Relaxed structures: Fm-3m ThN(100) on Pnma Ni3B(011)

6 cells of ThN(100) on 2 of Ni3B(011), with [001] along [100]; the film is strained by +1.3% and −0.4% in the plane and −0.1% along its normal. The learned potential PET-MAD placed the film on the substrate, for up to three pairs of terminations. DFT then relaxed up to 6 Å on each side of the interface, with the rest of the substrate held and the rest of the film rigid, and the same atoms of each slab alone.

The interface (32 B, 30 N, 96 Ni and 30 Th atoms), relaxed in r2SCAN+rVV10:
188
Lattice="5.1392 0 0 0 15.6841 0 0 0 38.4" pbc="T T F"
Ni 0.06 1.818 6.566
Ni 2.51 5.739 6.568
Ni 0.06 9.66 6.566
Ni 2.51 13.581 6.568
Ni 3.364 3.43 6.721
Ni 4.344 7.35 6.721
Ni 3.364 11.272 6.721
Ni 4.344 15.192 6.721
B 1.933 2.106 7.016
B 0.634 6.026 7.016
B 1.933 9.948 7.016
B 0.634 13.868 7.016
Ni 1.576 0.014 7.261
Ni 0.992 3.935 7.262
Ni 1.576 7.856 7.261
Ni 0.992 11.777 7.262
Ni 3.422 1.348 8.048
Ni 3.422 9.19 8.048
Ni 4.287 5.27 8.051
Ni 4.287 13.112 8.051
B 4.552 3.098 8.283
B 3.156 7.019 8.282
B 4.552 10.94 8.283
B 3.156 14.862 8.282
Ni 0.94 1.857 8.762
Ni 1.629 5.777 8.763
Ni 0.94 9.699 8.762
Ni 1.629 13.619 8.763
Ni 2.731 3.563 9.092
Ni 4.976 7.485 9.091
Ni 2.731 11.405 9.092
Ni 4.976 15.327 9.091
Ni 2.42 0.165 9.924
Ni 0.149 4.085 9.925
Ni 2.42 8.007 9.924
Ni 0.149 11.927 9.925
Ni 4.192 1.901 10.273
Ni 3.516 5.822 10.274
Ni 4.192 9.743 10.273
Ni 3.516 13.664 10.274
B 0.603 0.659 10.62
B 1.965 4.581 10.621
B 0.603 8.501 10.62
B 1.965 12.423 10.621
Ni 1.645 2.355 10.975
Ni 0.923 6.277 10.974
Ni 1.645 10.198 10.975
Ni 0.923 14.119 10.974
Ni 3.496 3.772 11.634
Ni 4.213 7.693 11.634
Ni 3.496 11.614 11.634
Ni 4.213 15.535 11.634
B 3.174 1.555 11.979
B 4.535 5.476 11.979
B 3.174 9.397 11.979
B 4.535 13.318 11.979
Ni 1.643 0.306 12.322
Ni 0.927 4.227 12.322
Ni 1.643 8.148 12.322
Ni 0.927 12.069 12.322
Ni 5.001 2.014 12.672
Ni 2.708 5.935 12.672
Ni 5.001 9.856 12.672
Ni 2.708 13.777 12.672
Ni 2.431 2.584 13.534
Ni 0.138 6.505 13.534
Ni 2.431 10.426 13.534
Ni 0.138 14.347 13.534
Ni 3.496 0.371 13.884
Ni 4.213 4.292 13.884
Ni 3.496 8.213 13.884
Ni 4.213 12.134 13.884
B 0.605 3.043 14.227
B 1.965 6.964 14.227
B 0.605 10.885 14.227
B 1.965 14.806 14.227
Ni 0.927 0.827 14.572
Ni 1.643 4.748 14.572
Ni 0.927 8.669 14.572
Ni 1.643 12.59 14.572
Ni 4.205 2.228 15.209
Ni 3.501 6.187 15.217
Ni 4.211 10.123 15.296
Ni 3.493 13.976 15.294
B 3.144 3.878 15.521
B 4.532 7.877 15.583
B 4.551 15.648 15.559
B 3.213 11.861 15.656
Ni 1.573 2.671 15.895
Ni 0.922 6.63 15.916
Ni 0.964 14.423 15.937
Ni 1.734 10.575 15.963
Ni 4.956 4.401 16.241
Ni 2.708 0.449 16.262
Ni 2.748 8.362 16.33
Ni 5.056 12.222 16.387
Ni 2.386 4.967 16.989
Ni 0.071 1.058 17.077
Ni 0.25 8.935 17.075
Ni 2.499 12.802 17.305
Ni 3.352 2.739 17.411
Ni 4.205 6.595 17.481
Ni 4.321 14.526 17.542
Ni 3.571 10.576 17.732
B 1.888 1.466 17.78
B 0.556 5.379 17.823
B 2.089 9.275 18.033
B 0.693 13.204 17.992
Ni 0.882 3.243 18.113
Ni 1.6 7.166 18.151
Ni 1.613 15 18.217
Ni 1.049 10.995 18.316
Ni 4.082 4.477 18.813
Ni 3.427 0.733 18.851
Ni 3.846 8.426 18.874
B 4.408 2.486 18.987
Ni 4.279 12.543 18.98
B 0.637 9.014 19.103
B 3.191 14.261 19.119
B 3.189 6.466 19.208
Ni 1.833 5.004 19.296
Ni 0.747 1.244 19.399
Ni 1.768 13.052 19.817
Ni 4.928 14.903 19.949
Ni 2.58 2.78 19.968
Ni 5.055 6.236 19.974
Ni 4.713 10.451 20.098
Ni 1.999 7.917 20.256
Th 2.284 0.026 21.52
Th 2.167 10.54 21.496
Th 4.96 2.822 21.613
Th 2.361 5.407 21.786
Th 4.75 8.027 21.835
Th 4.704 13.045 21.754
N 2.404 2.739 21.927
N 2.087 13.064 21.881
N 4.864 15.62 21.886
N 4.937 5.416 21.953
N 4.726 10.54 22.019
N 2.187 8.028 22.113
N 2.264 0.091 24.203
N 4.889 2.708 24.21
Th 4.835 0.101 24.293
Th 2.304 2.687 24.32
N 2.275 5.314 24.31
N 2.204 10.592 24.283
Th 2.215 13.157 24.342
N 4.797 13.174 24.295
Th 4.861 5.331 24.388
Th 2.232 7.982 24.433
N 4.805 7.953 24.354
Th 4.79 10.567 24.396
Th 2.255 0.101 26.918
N 4.824 0.101 26.918
N 2.255 2.715 26.918
Th 4.824 2.715 26.918
Th 2.255 5.329 26.918
N 4.824 5.329 26.918
N 2.255 7.943 26.918
Th 4.824 7.943 26.918
Th 2.255 10.557 26.918
N 4.824 10.557 26.918
N 2.255 13.171 26.918
Th 4.824 13.171 26.918
Th 4.827 0.097 29.415
Th 2.258 2.711 29.415
Th 4.827 5.325 29.415
Th 2.258 7.939 29.415
Th 4.827 10.553 29.415
Th 2.258 13.167 29.415
N 2.256 0.1 29.556
N 4.826 2.714 29.556
N 2.256 5.328 29.556
N 4.826 7.942 29.556
N 2.256 10.556 29.556
N 4.826 13.17 29.556
Th 2.259 0.096 31.926
N 4.826 0.103 31.858
N 2.257 2.717 31.858
Th 4.829 2.71 31.926
Th 2.259 5.324 31.926
N 4.826 5.331 31.858
N 2.257 7.945 31.858
Th 4.829 7.938 31.926
Th 2.259 10.552 31.926
N 4.826 10.559 31.858
N 2.257 13.173 31.858
Th 4.829 13.166 31.926

The strained slab of Fm-3m ThN(100) alone (30 N and 30 Th atoms), relaxed in r2SCAN+rVV10:
60
Lattice="5.1392 0 0 0 15.6841 0 0 0 23.04" pbc="T T F"
N 4.84 5.326 6.449
N 2.271 7.939 6.444
N 4.841 10.558 6.441
N 2.271 13.175 6.444
Th 2.272 0.1 6.466
N 4.84 0.105 6.45
N 2.273 2.714 6.453
Th 4.841 2.72 6.464
Th 2.272 5.339 6.466
Th 4.841 7.952 6.469
Th 2.272 10.562 6.471
Th 4.841 13.17 6.469
N 2.272 0.106 8.87
N 4.841 2.718 8.867
N 2.272 5.331 8.872
N 4.841 7.945 8.878
N 2.271 10.561 8.882
N 4.841 13.176 8.878
Th 4.841 0.102 9.006
Th 2.271 2.719 9.006
Th 4.841 5.334 9.006
Th 2.272 7.948 9.005
Th 4.841 10.56 9.005
Th 2.272 13.172 9.005
Th 2.272 0.104 11.52
N 4.841 0.104 11.52
N 2.272 2.718 11.52
Th 4.841 2.718 11.52
Th 2.272 5.332 11.52
N 4.841 5.332 11.52
N 2.272 7.946 11.52
Th 4.841 7.946 11.52
Th 2.272 10.56 11.52
N 4.841 10.56 11.52
N 2.272 13.174 11.52
Th 4.841 13.174 11.52
Th 4.844 0.1 14.017
Th 2.275 2.714 14.017
Th 4.844 5.328 14.017
Th 2.275 7.942 14.017
Th 4.844 10.556 14.017
Th 2.275 13.17 14.017
N 2.273 0.102 14.158
N 4.843 2.716 14.158
N 2.273 5.33 14.158
N 4.843 7.944 14.158
N 2.273 10.558 14.158
N 4.843 13.172 14.158
Th 2.276 0.098 16.528
N 4.843 0.105 16.46
N 2.274 2.719 16.46
Th 4.846 2.712 16.528
Th 2.276 5.326 16.528
N 4.843 5.333 16.46
N 2.274 7.947 16.46
Th 4.846 7.94 16.528
Th 2.276 10.554 16.528
N 4.843 10.561 16.46
N 2.274 13.175 16.46
Th 4.846 13.168 16.528

The interface (32 B, 30 N, 96 Ni and 30 Th atoms), relaxed in r2SCAN+rVV10:
188
Lattice="5.1392 0 0 0 15.6841 0 0 0 40.32" pbc="T T F"
Ni 2.95 1.232 7.254
Ni 4.756 5.153 7.254
Ni 2.95 9.074 7.254
Ni 4.756 12.995 7.254
Ni 0.046 1.795 8.052
Ni 2.524 5.716 8.054
Ni 0.046 9.637 8.052
Ni 2.524 13.558 8.054
Ni 3.412 3.44 8.262
Ni 4.296 7.361 8.262
Ni 3.412 11.282 8.262
Ni 4.296 15.203 8.262
B 1.911 2.138 8.57
B 0.657 6.058 8.569
B 1.911 9.979 8.57
B 0.657 13.9 8.569
Ni 0.986 3.907 8.839
Ni 1.581 7.828 8.84
Ni 0.986 11.749 8.839
Ni 1.581 15.671 8.84
Ni 3.449 1.364 9.645
Ni 4.26 5.285 9.646
Ni 3.449 9.206 9.645
Ni 4.26 13.127 9.646
B 4.549 3.099 9.888
B 3.159 7.02 9.888
B 4.549 10.941 9.888
B 3.159 14.862 9.888
Ni 0.938 1.856 10.316
Ni 1.631 5.777 10.315
Ni 0.938 9.698 10.316
Ni 1.631 13.618 10.315
Ni 2.724 3.563 10.663
Ni 4.985 7.485 10.663
Ni 2.724 11.406 10.663
Ni 4.985 15.327 10.663
Ni 2.417 0.175 11.502
Ni 0.152 4.096 11.502
Ni 2.417 8.017 11.502
Ni 0.152 11.938 11.502
Ni 4.199 1.902 11.852
Ni 3.509 5.823 11.852
Ni 4.199 9.744 11.852
Ni 3.509 13.665 11.852
B 0.603 0.661 12.199
B 1.966 4.582 12.2
B 0.603 8.503 12.199
B 1.966 12.424 12.2
Ni 1.643 2.359 12.541
Ni 0.927 6.28 12.541
Ni 1.643 10.201 12.541
Ni 0.927 14.122 12.541
Ni 3.496 3.772 13.212
Ni 4.213 7.693 13.212
Ni 3.496 11.614 13.212
Ni 4.213 15.535 13.212
B 3.174 1.555 13.557
B 4.535 5.476 13.557
B 3.174 9.397 13.557
B 4.535 13.318 13.557
Ni 1.643 0.306 13.9
Ni 0.927 4.227 13.9
Ni 1.643 8.148 13.9
Ni 0.927 12.069 13.9
Ni 5.001 2.014 14.25
Ni 2.708 5.935 14.25
Ni 5.001 9.856 14.25
Ni 2.708 13.777 14.25
Ni 2.431 2.584 15.112
Ni 0.138 6.505 15.112
Ni 2.431 10.426 15.112
Ni 0.138 14.347 15.112
Ni 3.496 0.371 15.462
Ni 4.213 4.292 15.462
Ni 3.496 8.213 15.462
Ni 4.213 12.134 15.462
B 0.605 3.043 15.806
B 1.965 6.964 15.806
B 0.605 10.885 15.806
B 1.965 14.806 15.806
Ni 1.627 4.74 16.107
Ni 0.92 8.685 16.15
Ni 0.921 0.82 16.154
Ni 1.659 12.584 16.163
Ni 4.206 2.224 16.839
Ni 3.513 6.174 16.765
Ni 4.22 10.101 16.881
Ni 3.498 14.001 16.854
B 3.151 3.856 17.064
B 4.533 0.001 17.164
B 4.524 7.893 17.174
B 3.205 11.845 17.237
Ni 1.629 2.672 17.529
Ni 0.901 6.618 17.46
Ni 1.708 10.545 17.536
Ni 0.962 14.469 17.54
Ni 4.955 4.379 17.793
Ni 2.692 8.275 17.847
Ni 2.708 0.499 17.876
Ni 5.058 12.252 17.888
Ni 2.347 4.935 18.447
Ni 0.006 1.123 18.739
Ni 0.207 8.868 18.765
Ni 2.493 12.91 18.848
Ni 4.222 6.505 19.036
Ni 4.285 14.602 19.108
Ni 3.405 2.893 19.242
Ni 3.535 10.626 19.202
B 1.9 1.648 19.364
B 0.598 5.271 19.419
B 2.018 9.372 19.357
B 0.675 13.328 19.432
Ni 1.598 6.951 19.721
Ni 0.604 3.271 19.758
Ni 1.042 11.09 19.856
Ni 1.623 15.247 19.856
Ni 3.528 8.458 20.29
Ni 4.294 12.512 20.412
B 4.818 9.94 20.54
B 0.648 1.292 20.578
B 3.139 14.183 20.589
Ni 2.273 4.745 20.7
B 3.204 6.525 20.658
Ni 4.328 0.108 21.225
Ni 4.713 5.416 21.198
Ni 1.213 8.754 21.171
Ni 1.64 13.098 21.232
Ni 2.103 2.424 21.334
Th 4.5 2.83 22.76
Th 1.828 0.111 22.911
Th 1.778 10.718 22.876
Th 1.876 5.537 23.018
Th 4.299 8.137 22.963
Th 4.337 13.236 22.979
N 4.375 0.215 23.181
N 1.971 2.728 23.23
N 4.566 5.408 23.192
N 1.608 8.196 23.175
N 1.74 13.218 23.217
N 4.263 10.664 23.369
N 1.826 0.21 25.499
N 4.445 2.828 25.473
N 1.821 5.434 25.52
N 4.364 8.064 25.517
N 1.778 10.678 25.499
N 4.368 13.293 25.515
Th 4.396 0.224 25.584
Th 1.858 2.816 25.573
Th 4.399 5.437 25.595
Th 1.788 8.088 25.614
Th 1.795 13.28 25.628
Th 4.361 10.679 25.666
Th 1.815 0.217 28.162
N 4.385 0.217 28.162
N 1.815 2.831 28.162
Th 4.385 2.831 28.162
Th 1.815 5.445 28.162
N 4.385 5.445 28.162
N 1.815 8.059 28.162
Th 4.385 8.059 28.162
Th 1.815 10.673 28.162
N 4.385 10.673 28.162
N 1.815 13.287 28.162
Th 4.385 13.287 28.162
Th 4.388 0.214 30.659
Th 1.818 2.828 30.659
Th 4.388 5.442 30.659
Th 1.818 8.056 30.659
Th 4.388 10.67 30.659
Th 1.818 13.284 30.659
N 1.817 0.216 30.8
N 4.386 2.83 30.8
N 1.817 5.444 30.8
N 4.386 8.058 30.8
N 1.817 10.672 30.8
N 4.386 13.286 30.8
N 4.387 0.219 33.102
N 1.817 2.833 33.102
N 4.387 5.447 33.102
N 1.817 8.061 33.102
N 4.387 10.675 33.102
N 1.817 13.289 33.102
Th 1.82 0.212 33.17
Th 4.39 2.826 33.17
Th 1.82 5.44 33.17
Th 4.39 8.054 33.17
Th 1.82 10.668 33.17
Th 4.39 13.282 33.17

The interface (32 B, 30 N, 96 Ni and 30 Th atoms), relaxed in r2SCAN+rVV10:
188
Lattice="5.1392 0 0 0 15.6841 0 0 0 40.32" pbc="T T F"
Ni 4.803 5.202 6.981
Ni 4.803 13.044 6.981
Ni 2.494 5.689 7.781
Ni 2.494 13.531 7.781
Ni 3.445 3.45 7.993
Ni 4.256 7.34 8.001
Ni 3.445 11.291 7.993
Ni 4.256 15.182 8.001
B 0.658 6.144 8.314
B 0.658 13.986 8.314
B 2.06 2.158 8.488
Ni 0.969 3.806 8.49
B 2.06 10 8.488
Ni 0.969 11.648 8.49
Ni 1.668 0.059 8.616
Ni 1.668 7.901 8.616
Ni 3.605 1.358 9.305
Ni 3.605 9.2 9.305
Ni 4.292 5.262 9.354
Ni 4.292 13.104 9.354
B 4.546 3.146 9.636
B 3.165 7.003 9.614
B 4.546 10.988 9.636
B 3.165 14.846 9.614
Ni 0.863 1.846 9.974
Ni 1.633 5.74 10.019
Ni 0.863 9.688 9.974
Ni 1.633 13.582 10.019
Ni 2.694 3.507 10.337
Ni 2.694 11.349 10.337
Ni 5.01 7.461 10.354
Ni 5.01 15.303 10.354
Ni 2.432 0.199 11.192
Ni 0.145 4.104 11.235
Ni 2.432 8.041 11.192
Ni 0.145 11.946 11.235
Ni 3.502 5.827 11.55
Ni 3.502 13.669 11.55
Ni 4.208 1.908 11.575
Ni 4.208 9.75 11.575
B 0.608 0.647 11.893
B 1.971 4.565 11.886
B 0.608 8.489 11.893
B 1.971 12.407 11.886
Ni 1.637 2.352 12.243
Ni 0.933 6.278 12.248
Ni 1.637 10.194 12.243
Ni 0.933 14.12 12.248
Ni 3.496 3.772 12.913
Ni 4.213 7.693 12.913
Ni 3.496 11.614 12.913
Ni 4.213 15.535 12.913
B 3.174 1.555 13.258
B 4.535 5.476 13.258
B 3.174 9.397 13.258
B 4.535 13.318 13.258
Ni 1.643 0.306 13.601
Ni 0.927 4.227 13.601
Ni 1.643 8.148 13.601
Ni 0.927 12.069 13.601
Ni 5.001 2.014 13.951
Ni 2.708 5.935 13.951
Ni 5.001 9.856 13.951
Ni 2.708 13.777 13.951
Ni 2.431 2.584 14.813
Ni 0.138 6.505 14.813
Ni 2.431 10.426 14.813
Ni 0.138 14.347 14.813
Ni 3.496 0.371 15.163
Ni 4.213 4.292 15.163
Ni 3.496 8.213 15.163
Ni 4.213 12.134 15.163
B 0.605 3.043 15.506
B 1.965 6.964 15.506
B 0.605 10.885 15.506
B 1.965 14.806 15.506
Ni 0.927 0.827 15.851
Ni 1.643 4.748 15.851
Ni 0.927 8.669 15.851
Ni 1.643 12.59 15.851
Ni 4.217 2.257 16.478
Ni 4.206 10.068 16.545
Ni 3.501 14.009 16.513
Ni 3.494 6.166 16.572
B 3.153 11.735 16.83
B 4.528 0.033 16.854
B 3.184 4.001 16.902
B 4.553 7.834 16.863
Ni 1.636 2.708 17.186
Ni 0.985 6.618 17.237
Ni 1.615 10.515 17.23
Ni 0.904 14.45 17.182
Ni 2.695 0.477 17.529
Ni 5.038 4.441 17.57
Ni 2.736 8.307 17.645
Ni 4.965 12.216 17.555
Ni 2.384 12.813 18.316
Ni 0.129 1.098 18.392
Ni 0.125 8.876 18.409
Ni 3.491 2.771 18.649
Ni 2.525 5.034 18.577
Ni 3.413 10.568 18.848
Ni 4.241 14.568 18.77
Ni 4.362 6.641 18.878
B 2.005 1.511 19.064
B 0.567 13.256 19.069
B 0.701 5.342 19.241
B 1.939 9.301 19.213
Ni 0.972 3.277 19.432
Ni 1.584 14.984 19.433
Ni 0.843 11.059 19.498
Ni 1.573 7.115 19.604
Ni 4.059 12.55 20.035
Ni 3.518 0.61 20.215
B 4.57 2.359 20.199
Ni 3.502 8.42 20.245
Ni 4.322 4.593 20.302
B 3.189 6.306 20.359
B 3.126 14.288 20.376
B 4.407 10.315 20.528
Ni 0.936 1.14 20.697
Ni 1.776 12.91 20.659
Ni 0.727 8.969 20.77
Ni 2.717 2.806 20.905
Ni 1.884 5.029 21.123
Ni 2.562 10.469 21.37
Ni 0.045 11.801 21.796
Ni 4.901 2.651 22.091
Th 5.07 14.955 22.584
Th 2.297 7.465 22.886
Th 4.798 5.004 23.038
Th 2.382 1.779 23.221
N 2.156 5.079 23.338
Th 4.939 9.833 23.303
Th 2.477 12.538 23.289
N 4.826 7.296 23.532
N 2.435 9.957 23.451
N 5.061 12.613 23.548
N 2.348 15.042 23.534
N 4.997 1.474 23.573
N 2.341 2.071 25.746
N 4.875 4.702 25.683
Th 4.924 2.055 25.843
Th 2.306 4.728 25.753
N 2.33 7.311 25.835
N 4.951 9.892 25.822
N 2.397 12.544 25.821
Th 4.906 7.303 25.909
Th 2.367 9.888 25.906
Th 4.969 12.539 25.914
Th 2.374 15.119 25.892
N 4.953 15.091 26.032
Th 2.357 2.066 28.445
N 4.926 2.066 28.445
N 2.357 4.68 28.445
Th 4.926 4.68 28.445
Th 2.357 7.294 28.445
N 4.926 7.294 28.445
N 2.357 9.908 28.445
Th 4.926 9.908 28.445
Th 2.357 12.522 28.445
N 4.926 12.522 28.445
N 2.357 15.136 28.445
Th 4.926 15.136 28.445
Th 4.929 2.062 30.942
Th 2.359 4.676 30.942
Th 4.929 7.29 30.942
Th 2.359 9.905 30.942
Th 4.929 12.519 30.942
Th 2.359 15.133 30.942
N 2.358 2.065 31.083
N 4.928 4.679 31.083
N 2.358 7.293 31.083
N 4.928 9.907 31.083
N 2.358 12.521 31.083
N 4.928 15.135 31.083
N 4.928 2.068 33.385
N 2.358 4.682 33.385
N 4.928 7.296 33.385
N 2.358 9.91 33.385
N 4.928 12.524 33.385
N 2.358 15.138 33.385
Th 2.361 2.061 33.453
Th 4.931 4.675 33.453
Th 2.361 7.289 33.453
Th 4.931 9.903 33.453
Th 2.361 12.517 33.453
Th 4.931 15.131 33.453
